Relaxed surfaces of KTe2Rh6Ga4 (P4/mmm)

Miller indices refer to the conventional cell with roughly a = 4.2 Å, c = 13.2 Å. A slab's termination, or an adsorbate's site, needn't be the most stable one. Unless it was free, the lattice is the bulk crystal's, which may come from another functional.

A (001) slab (8 Ga, 2 K, 12 Rh and 4 Te atoms), relaxed in r2SCAN+rVV10:
26
Lattice="5.8944 0 0 0 5.8944 0 0 0 29.0018" pbc="T T F"
K 0 0 8.315
Te 2.947 0 9.815
Te 0 2.947 9.815
Rh 1.468 1.468 11.495
Rh 4.427 1.468 11.495
Rh 1.468 4.427 11.495
Rh 4.427 4.427 11.495
Ga 0 0 12.919
Ga 2.947 2.947 12.905
Ga 2.947 0 13.003
Ga 0 2.947 13.003
Rh 1.474 1.474 14.501
Rh 4.421 1.474 14.501
Rh 1.474 4.421 14.501
Rh 4.421 4.421 14.501
Ga 2.947 0 15.999
Ga 0 2.947 15.999
Ga 0 0 16.097
Ga 2.947 2.947 16.082
Rh 1.479 1.479 17.507
Rh 4.415 1.479 17.507
Rh 1.479 4.415 17.507
Rh 4.415 4.415 17.507
Te 2.947 0 19.187
Te 0 2.947 19.187
K 2.947 2.947 20.687

A (101) slab (12 Ga, 3 K, 18 Rh and 6 Te atoms), relaxed in r2SCAN+rVV10 with the first 16 atoms held:
39
Lattice="4.1679 0 0 0 14.0732 0 0 0 27.79" pbc="T T F"
Ga 0 6.704 11.629
Te 2.084 0.092 11.761
Rh 2.084 8.055 12.048
Rh 0 1.698 12.259
Ga 2.084 3.136 12.705
Rh 0 4.568 13.149
K 0 11.604 13.149
Ga 2.084 5.999 13.593
Rh 0 7.437 14.039
Rh 2.084 1.081 14.249
Te 2.084 9.044 14.537
Ga 0 2.431 14.668
Rh 2.084 3.951 15.139
Ga 0 5.47 15.61
Te 2.084 12.931 15.742
Rh 2.084 6.82 16.029
Te 2.084 1.58 7.703
Rh 0 3.065 8.379
Ga 2.084 4.509 8.552
K 0 13.194 9.047
Rh 0 5.798 9.303
Ga 2.084 7.277 9.422
Rh 0 8.6 10.099
Rh 2.084 2.318 10.298
Te 2.084 10.217 10.339
Ga 0 3.69 10.719
Rh 2.084 5.184 11.196
Rh 0 0.434 16.181
Ga 2.084 1.936 16.674
Rh 0 3.334 17.09
K 0 10.323 17.294
Ga 2.084 4.725 17.536
Rh 0 6.252 17.992
Rh 2.084 14.071 18.069
Te 2.084 7.776 18.586
Ga 0 1.155 18.754
Rh 2.084 2.7 19.061
Ga 0 4.156 19.682
Rh 2.084 5.478 19.781

A (113) slab (20 Ga, 5 K, 30 Rh and 10 Te atoms), relaxed in r2SCAN+rVV10 with the first 23 atoms held:
65
Lattice="5.8944 0 0 2.9472 16.089 0 0 0 27.6455" pbc="T T F"
Ga 2.947 13.897 11.718
Ga 5.894 13.974 11.768
Rh 4.421 11.906 12.172
Rh 7.368 11.906 12.172
Te 2.947 9.691 12.479
Te 5.894 4.671 12.705
Rh 1.474 2.457 13.012
Rh 4.421 2.457 13.012
Ga 2.947 0.389 13.415
Ga 5.894 0.466 13.466
K 2.947 6.371 13.823
Rh 4.421 14.416 13.823
Rh 7.368 14.416 13.823
Ga 5.894 12.277 14.18
Ga 2.947 12.354 14.23
Rh 4.421 10.286 14.634
Rh 7.368 10.286 14.634
Te 5.894 8.071 14.941
Te 2.947 3.052 15.167
Rh 1.474 0.837 15.474
Rh 4.421 0.837 15.474
Ga 2.947 14.858 15.877
Ga 5.894 14.935 15.928
Te 5.894 7.456 7.435
Ga 2.947 3.454 8.228
Rh 1.486 5.554 8.274
Rh 4.408 5.554 8.274
K 2.947 9.81 8.429
Ga 5.894 3.598 8.556
Rh 1.482 1.574 9.003
Rh 4.412 1.574 9.003
Ga 2.947 15.597 9.121
Ga 5.894 15.614 9.105
Te 5.894 11.46 9.814
Rh 4.463 13.691 9.77
Rh 7.326 13.691 9.77
Te 2.947 6.238 10.222
Rh 1.486 4.11 10.654
Rh 4.408 4.11 10.654
Ga 5.894 1.993 10.959
Ga 2.947 2.082 10.999
K 5.894 8.152 11.126
Rh 4.411 16.041 11.409
Rh 7.378 16.041 11.409
Rh 4.431 12.791 16.236
Rh 7.358 12.791 16.236
K 5.894 4.591 16.519
Ga 2.947 10.661 16.647
Ga 5.894 10.75 16.687
Rh 4.408 8.633 16.991
Rh 7.38 8.633 16.991
Te 2.947 6.505 17.424
Te 5.894 1.283 17.832
Rh 4.378 15.141 17.876
Rh 7.41 15.141 17.876
Ga 2.947 13.217 18.54
Ga 5.894 13.234 18.524
Rh 4.412 11.169 18.642
Rh 7.376 11.169 18.642
Ga 5.894 9.145 19.09
K 2.947 2.932 19.217
Rh 1.486 7.188 19.372
Rh 4.408 7.188 19.372
Ga 2.947 9.289 19.418
Te 5.894 5.287 20.211

A (102) slab (12 Ga, 3 K, 18 Rh and 6 Te atoms), relaxed in r2SCAN+rVV10 with the first 20 atoms held:
39
Lattice="4.1679 0 0 0 15.8167 0 0 0 28.4684" pbc="T T F"
Rh 0 7.167 11.833
Rh 2.084 3.515 12.021
K 0 11.423 12.021
Rh 0 15.68 12.208
Te 2.084 8.596 12.719
Ga 0 4.867 12.859
Ga 2.084 1.143 13.002
Rh 2.084 6.068 13.604
Rh 0 2.417 13.792
Rh 2.084 14.582 13.979
Ga 2.084 3.69 14.582
Ga 0 15.784 14.725
Te 2.084 12.054 14.864
Rh 0 4.97 15.375
Rh 2.084 1.319 15.563
K 0 9.227 15.563
Rh 0 13.484 15.75
Te 2.084 6.399 16.261
Ga 0 2.67 16.401
Ga 2.084 14.763 16.544
Te 2.084 1.194 7.645
K 0 14.609 8.606
Rh 0 2.299 8.81
Ga 2.084 3.621 9.358
Rh 2.084 1.003 10.443
Rh 0 4.66 10.402
Ga 2.084 6.066 10.854
Ga 0 2.201 11.224
Te 2.084 14.268 11.307
Rh 2.084 3.906 17.131
Rh 0 0.224 17.292
Rh 2.084 12.558 17.432
Ga 2.084 1.472 18.064
Ga 0 13.528 18.391
Rh 0 2.843 18.886
Rh 2.084 14.959 19.054
Te 2.084 4.208 19.784
Ga 0 0.417 20.008
Rh 2.084 1.688 20.421

A (201) slab (20 Ga, 5 K, 30 Rh and 10 Te atoms), relaxed in r2SCAN+rVV10 with the first 24 atoms held:
65
Lattice="4.1679 0 0 0 27.2048 0 0 0 25.5451" pbc="T T F"
Rh 2.084 8.972 11.018
Rh 0 22.574 11.018
Te 2.084 24.236 11.275
K 0 12.645 11.587
Te 2.084 1.053 11.899
Rh 0 2.715 12.156
Rh 2.084 16.317 12.156
Ga 2.084 4.203 12.387
Ga 0 17.714 12.373
Rh 0 5.684 12.617
Rh 2.084 19.286 12.617
Ga 2.084 7.165 12.846
Ga 0 20.858 12.86
Rh 0 8.653 13.077
Rh 2.084 22.255 13.077
Te 2.084 10.314 13.335
K 0 25.928 13.646
Te 2.084 14.336 13.958
Rh 2.084 2.396 14.216
Rh 0 15.998 14.216
Ga 0 3.793 14.432
Ga 2.084 17.486 14.446
Rh 2.084 5.364 14.676
Rh 0 18.967 14.676
Te 2.084 1.887 7.706
Rh 0 3.471 8.118
Ga 2.084 4.932 8.08
Ga 0 18.401 8.151
Rh 2.084 17.077 8.257
Ga 2.084 7.789 8.525
Rh 0 6.311 8.644
Rh 2.084 19.933 8.55
Ga 0 21.499 8.61
Rh 0 9.179 9.018
Te 2.084 10.806 9.08
Rh 2.084 22.757 9.127
K 0 26.769 9.3
Te 2.084 15 9.796
Rh 2.084 3.033 10.128
Rh 0 16.586 10.137
Ga 0 4.446 10.343
Ga 2.084 18.164 10.36
Rh 2.084 6 10.597
Rh 0 19.601 10.594
Ga 0 7.557 10.831
Ga 2.084 21.049 10.802
Ga 0 6.914 14.89
Ga 2.084 20.397 14.883
Rh 2.084 8.332 15.105
Rh 0 21.968 15.106
Te 2.084 23.576 15.412
K 0 11.773 15.928
Rh 2.084 15.795 16.124
Te 2.084 0.52 16.247
Rh 0 2.163 16.247
Rh 0 5.048 16.613
Ga 0 17.059 16.636
Ga 2.084 3.565 16.701
Rh 2.084 18.637 16.703
Rh 2.084 21.517 16.992
Rh 0 7.894 17.109
Ga 0 20.172 17.094
Ga 2.084 6.442 17.16
Te 2.084 9.47 17.547
K 0 25.174 17.652

A (201) slab (20 Ga, 5 K, 30 Rh and 10 Te atoms), relaxed in r2SCAN+rVV10 with the first 27 atoms held:
65
Lattice="4.1679 0 0 0 27.2048 0 0 0 27.0351" pbc="T T F"
K 0 12.645 11.587
Te 2.084 1.053 11.899
Rh 0 2.715 12.156
Rh 2.084 16.317 12.156
Ga 2.084 4.203 12.387
Ga 0 17.714 12.373
Rh 0 5.684 12.617
Rh 2.084 19.286 12.617
Ga 2.084 7.165 12.846
Ga 0 20.858 12.86
Rh 0 8.653 13.077
Rh 2.084 22.255 13.077
Te 2.084 10.314 13.335
K 0 25.928 13.646
Te 2.084 14.336 13.958
Rh 2.084 2.396 14.216
Rh 0 15.998 14.216
Ga 0 3.793 14.432
Ga 2.084 17.486 14.446
Rh 2.084 5.364 14.676
Rh 0 18.967 14.676
Ga 0 6.936 14.92
Ga 2.084 20.448 14.906
Rh 2.084 8.333 15.136
Rh 0 21.936 15.136
Te 2.084 23.598 15.394
K 0 12.006 15.706
Te 2.084 1.921 7.679
Rh 0 3.498 8.11
Ga 2.084 4.956 8.074
Ga 2.084 7.814 8.536
Rh 0 6.335 8.643
Rh 0 9.206 9.046
Te 2.084 10.819 9.114
K 0 26.888 9.36
Te 2.084 15.155 9.765
Rh 2.084 3.038 10.125
Ga 2.084 18.202 10.148
Rh 0 16.707 10.17
Ga 0 4.453 10.337
Rh 2.084 6.001 10.6
Ga 2.084 21.081 10.614
Rh 0 19.593 10.671
Ga 0 7.557 10.831
Rh 2.084 8.969 11.052
Rh 0 22.501 11.065
Te 2.084 24.128 11.073
Te 2.084 0.385 16.087
Rh 2.084 15.8 16.124
Rh 0 2.037 16.23
Ga 2.084 3.591 16.491
Ga 0 17.081 16.629
Rh 0 5.04 16.695
Rh 2.084 18.656 16.71
Ga 2.084 6.486 16.932
Rh 2.084 21.555 17.02
Ga 0 20.178 17.109
Rh 0 8.07 17.153
Te 2.084 9.675 17.501
K 0 25.164 17.758
Rh 2.084 1.901 18.18
Ga 0 3.15 18.666
Rh 2.084 4.721 18.74
Rh 2.084 7.58 19.032
Ga 0 6.255 19.135

A (100) slab (12 Ga, 3 K, 18 Rh and 6 Te atoms), relaxed in r2SCAN+rVV10 with the first 13 atoms held:
39
Lattice="4.1679 0 0 0 13.4418 0 0 0 25.9798" pbc="T T F"
Te 2.084 2.035 11.948
Rh 0 3.716 11.948
Ga 2.084 5.222 11.948
Rh 0 6.721 11.948
Ga 2.084 8.22 11.948
Rh 0 9.725 11.948
Te 2.084 11.407 11.948
K 0 0 14.032
Rh 2.084 3.716 14.032
Ga 0 5.13 14.032
Rh 2.084 6.721 14.032
Ga 0 8.311 14.032
Rh 2.084 9.725 14.032
Te 2.084 2.245 7.633
Ga 2.084 5.279 7.583
Ga 2.084 8.163 7.583
Te 2.084 11.196 7.633
Rh 0 3.829 7.864
Rh 0 6.721 7.926
Rh 0 9.613 7.864
K 0 0 9.484
Rh 2.084 3.716 9.891
Ga 0 5.149 9.896
Rh 2.084 6.721 9.906
Ga 0 8.293 9.896
Rh 2.084 9.726 9.891
Rh 0 3.694 16.083
Ga 2.084 5.261 16.105
Rh 0 6.721 16.08
Ga 2.084 8.181 16.105
Rh 0 9.748 16.083
Te 2.084 2.035 16.178
Te 2.084 11.407 16.178
Rh 2.084 3.843 18.03
Rh 2.084 9.599 18.03
K 0 0 18.204
Rh 2.084 6.721 18.16
Ga 0 5.154 18.327
Ga 0 8.288 18.327
